Relaxed structures: Pnnm CaCl2(100) on P63/mmc MoS2(0001)

4 cells of CaCl2(100) on 12 of MoS2(0001), with [010] along [11-20]; the film is strained by −0.4% and −1.9% in the plane and +1.5% along its normal. The learned potential PET-MAD placed the film on the substrate, for up to three pairs of terminations. DFT then relaxed up to 6 Å on each side of the interface, with the rest of the substrate held and the rest of the film rigid, and the same atoms of each slab alone.

The interface (24 Ca, 48 Cl, 48 Mo and 96 S atoms), relaxed in r2SCAN+rVV10:
216
Lattice="-6.3495 0 0 0 -16.4966 0 0 0 57.6" pbc="T T F"
S -4.763 -15.579 7.148
S -1.589 -15.579 7.148
S -3.176 -12.829 7.148
S -0.001 -12.829 7.148
S -4.763 -10.08 7.148
S -1.589 -10.08 7.148
S -3.176 -7.33 7.148
S -0.001 -7.33 7.148
S -4.763 -4.581 7.148
S -1.589 -4.581 7.148
S -3.176 -1.832 7.148
S -0.001 -1.832 7.148
Mo -3.177 -14.663 8.704
Mo -0.002 -14.663 8.704
Mo -4.764 -11.914 8.704
Mo -1.59 -11.914 8.704
Mo -3.177 -9.164 8.704
Mo -0.002 -9.164 8.704
Mo -4.764 -6.415 8.704
Mo -1.59 -6.415 8.704
Mo -3.177 -3.666 8.704
Mo -0.002 -3.666 8.704
Mo -4.764 -0.916 8.704
Mo -1.59 -0.916 8.704
S -4.764 -15.578 10.26
S -1.589 -15.578 10.26
S -3.177 -12.829 10.26
S -0.002 -12.829 10.26
S -4.764 -10.079 10.26
S -1.589 -10.079 10.26
S -3.177 -7.33 10.26
S -0.002 -7.33 10.26
S -4.764 -4.58 10.26
S -1.589 -4.58 10.26
S -3.177 -1.831 10.26
S -0.002 -1.831 10.26
S -3.175 -14.664 13.309
S 0 -14.664 13.309
S -4.762 -11.914 13.309
S -1.587 -11.914 13.309
S -3.175 -9.165 13.309
S 0 -9.165 13.309
S -4.762 -6.415 13.309
S -1.587 -6.415 13.309
S -3.175 -3.666 13.309
S 0 -3.666 13.309
S -4.762 -0.916 13.309
S -1.587 -0.916 13.309
Mo -4.762 -15.58 14.865
Mo -1.587 -15.58 14.865
Mo -3.175 -12.831 14.865
Mo 0 -12.831 14.865
Mo -4.762 -10.081 14.865
Mo -1.587 -10.081 14.865
Mo -3.175 -7.332 14.865
Mo 0 -7.332 14.865
Mo -4.762 -4.582 14.865
Mo -1.587 -4.582 14.865
Mo -3.175 -1.833 14.865
Mo 0 -1.833 14.865
S -3.175 -14.664 16.421
S 0 -14.664 16.421
S -4.762 -11.914 16.421
S -1.587 -11.914 16.421
S -3.175 -9.165 16.421
S 0 -9.165 16.421
S -4.762 -6.415 16.421
S -1.587 -6.415 16.421
S -3.175 -3.666 16.421
S 0 -3.666 16.421
S -4.762 -0.916 16.421
S -1.587 -0.916 16.421
S -4.762 -15.58 19.511
S -1.587 -15.58 19.511
S -3.175 -12.831 19.511
S 0 -12.831 19.511
S -4.762 -10.081 19.511
S -1.587 -10.081 19.511
S -3.175 -7.332 19.511
S 0 -7.332 19.511
S -4.762 -4.582 19.511
S -1.587 -4.582 19.511
S -3.175 -1.833 19.511
S 0 -1.833 19.511
Mo -3.175 -14.664 21.066
Mo 0 -14.664 21.066
Mo -4.762 -11.914 21.066
Mo -1.587 -11.914 21.066
Mo -3.175 -9.165 21.066
Mo 0 -9.165 21.066
Mo -4.762 -6.415 21.066
Mo -1.587 -6.415 21.066
Mo -3.175 -3.666 21.066
Mo 0 -3.666 21.066
Mo -4.762 -0.916 21.066
Mo -1.587 -0.916 21.066
S -4.762 -15.58 22.622
S -1.587 -15.58 22.622
S -3.175 -12.831 22.622
S 0 -12.831 22.622
S -4.762 -10.081 22.622
S -1.587 -10.081 22.622
S -3.175 -7.332 22.622
S 0 -7.332 22.622
S -4.762 -4.582 22.622
S -1.587 -4.582 22.622
S -3.175 -1.833 22.622
S 0 -1.833 22.622
S -6.344 -14.662 25.675
S -3.171 -14.658 25.679
S -4.757 -11.918 25.694
S -1.582 -11.92 25.694
S -6.344 -9.172 25.679
S -3.171 -9.177 25.682
S -4.755 -6.415 25.671
S -1.581 -6.415 25.672
S -6.342 -3.67 25.681
S -3.168 -3.673 25.68
S -4.756 -0.922 25.673
S -1.58 -0.923 25.673
Mo -4.755 -15.585 27.226
Mo -1.584 -15.585 27.223
Mo -6.344 -12.836 27.246
Mo -3.17 -12.835 27.249
Mo -4.758 -10.083 27.243
Mo -1.583 -10.084 27.241
Mo -6.343 -7.33 27.224
Mo -3.168 -7.338 27.223
Mo -4.754 -4.586 27.236
Mo -1.582 -4.586 27.235
Mo -6.341 -1.834 27.233
Mo -3.168 -1.838 27.228
S -6.347 -14.684 28.771
S -3.168 -14.676 28.794
S -4.759 -11.916 28.804
S -1.579 -11.917 28.807
S -6.347 -9.151 28.775
S -3.169 -9.161 28.798
S -4.749 -6.425 28.777
S -1.585 -6.424 28.781
S -6.343 -3.667 28.788
S -3.167 -3.669 28.795
S -4.749 -0.917 28.778
S -1.584 -0.918 28.783
Cl -6.131 -5.707 31.806
Cl -6.095 -1.611 31.838
Cl -5.896 -13.943 31.979
Cl -5.89 -9.873 31.984
Ca -0.752 -16.015 33.097
Ca -0.753 -11.908 33.133
Ca -0.753 -7.8 33.095
Ca -0.802 -3.658 33.127
Cl -2.271 -13.973 34.202
Cl -2.27 -9.843 34.202
Cl -2.22 -5.746 34.28
Cl -2.231 -1.572 34.267
Cl -5.274 -3.661 35.032
Cl -5.314 -16.04 35.078
Cl -5.334 -11.907 35.127
Cl -5.307 -7.77 35.07
Ca -4.025 -13.973 36.303
Ca -4.026 -9.84 36.302
Ca -4.028 -5.72 36.314
Ca -4.029 -1.598 36.311
Cl -2.979 -16.032 37.759
Cl -2.979 -11.908 37.759
Cl -2.979 -7.783 37.759
Cl -2.979 -3.659 37.759
Cl -6.157 -13.962 38.004
Cl -6.157 -9.838 38.004
Cl -6.157 -5.714 38.004
Cl -6.157 -1.59 38.004
Ca -0.844 -16.018 39.455
Ca -0.844 -11.894 39.455
Ca -0.844 -7.77 39.455
Ca -0.844 -3.646 39.455
Cl -1.885 -13.951 40.907
Cl -1.885 -9.827 40.907
Cl -1.885 -5.703 40.907
Cl -1.885 -1.579 40.907
Cl -5.055 -16.02 41.148
Cl -5.055 -11.896 41.148
Cl -5.055 -7.772 41.148
Cl -5.055 -3.647 41.148
Ca -4.02 -13.964 42.604
Ca -4.02 -9.84 42.604
Ca -4.02 -5.716 42.604
Ca -4.02 -1.592 42.604
Cl -2.979 -16.032 44.055
Cl -2.979 -11.908 44.055
Cl -2.979 -7.783 44.055
Cl -2.979 -3.659 44.055
Cl -6.157 -13.962 44.299
Cl -6.157 -9.838 44.299
Cl -6.157 -5.714 44.299
Cl -6.157 -1.59 44.299
Ca -0.829 -16.024 45.76
Ca -0.829 -11.9 45.76
Ca -0.829 -7.776 45.76
Ca -0.829 -3.652 45.76
Cl -4.912 -16.024 47.263
Cl -4.912 -11.9 47.263
Cl -4.912 -7.776 47.263
Cl -4.912 -3.652 47.263
Cl -1.691 -13.963 47.367
Cl -1.691 -9.838 47.367
Cl -1.691 -5.714 47.367
Cl -1.691 -1.59 47.367
Ca -3.973 -13.962 48.865
Ca -3.973 -9.838 48.865
Ca -3.973 -5.714 48.865
Ca -3.973 -1.589 48.865
Cl -3.57 -16.025 50.47
Cl -3.57 -11.901 50.47
Cl -3.57 -7.777 50.47
Cl -3.57 -3.653 50.47

The strained slab of Pnnm CaCl2(100) alone (24 Ca and 48 Cl atoms), relaxed in r2SCAN+rVV10:
72
Lattice="-6.3495 0 0 0 -16.4966 0 0 0 32" pbc="T T F"
Cl -0.325 -13.969 6.598
Cl -0.331 -9.844 6.598
Cl -0.342 -5.72 6.595
Cl -0.336 -1.597 6.597
Ca -0.799 -16.03 8.17
Ca -0.798 -11.907 8.17
Ca -0.8 -7.782 8.171
Ca -0.801 -3.658 8.171
Cl -4.884 -16.031 9.681
Cl -4.884 -11.906 9.681
Cl -4.883 -7.782 9.68
Cl -4.883 -3.658 9.68
Cl -1.766 -13.968 9.756
Cl -1.765 -9.845 9.758
Cl -1.763 -5.72 9.761
Cl -1.764 -1.595 9.759
Ca -4.007 -13.968 11.275
Ca -4.007 -9.844 11.275
Ca -4.006 -5.72 11.275
Ca -4.006 -1.596 11.275
Cl -2.98 -16.031 12.731
Cl -2.98 -11.906 12.731
Cl -2.98 -7.782 12.731
Cl -2.98 -3.658 12.731
Cl -6.157 -13.961 12.975
Cl -6.157 -9.837 12.975
Cl -6.157 -5.713 12.975
Cl -6.157 -1.589 12.975
Ca -0.844 -16.017 14.427
Ca -0.844 -11.893 14.427
Ca -0.844 -7.769 14.427
Ca -0.844 -3.645 14.427
Cl -1.885 -13.95 15.879
Cl -1.885 -9.826 15.879
Cl -1.885 -5.702 15.879
Cl -1.885 -1.578 15.879
Cl -5.055 -16.019 16.119
Cl -5.055 -11.895 16.119
Cl -5.055 -7.771 16.119
Cl -5.055 -3.646 16.119
Ca -4.021 -13.963 17.576
Ca -4.021 -9.839 17.576
Ca -4.021 -5.715 17.576
Ca -4.021 -1.591 17.576
Cl -2.98 -16.031 19.026
Cl -2.98 -11.906 19.026
Cl -2.98 -7.782 19.026
Cl -2.98 -3.658 19.026
Cl -6.157 -13.961 19.271
Cl -6.157 -9.837 19.271
Cl -6.157 -5.713 19.271
Cl -6.157 -1.589 19.271
Ca -0.829 -16.023 20.731
Ca -0.829 -11.899 20.731
Ca -0.829 -7.775 20.731
Ca -0.829 -3.651 20.731
Cl -4.912 -16.023 22.234
Cl -4.912 -11.899 22.234
Cl -4.912 -7.775 22.234
Cl -4.912 -3.651 22.234
Cl -1.691 -13.962 22.338
Cl -1.691 -9.838 22.338
Cl -1.691 -5.713 22.338
Cl -1.691 -1.589 22.338
Ca -3.973 -13.961 23.836
Ca -3.973 -9.837 23.836
Ca -3.973 -5.713 23.836
Ca -3.973 -1.588 23.836
Cl -3.57 -16.024 25.442
Cl -3.57 -11.9 25.442
Cl -3.57 -7.776 25.442
Cl -3.57 -3.652 25.442
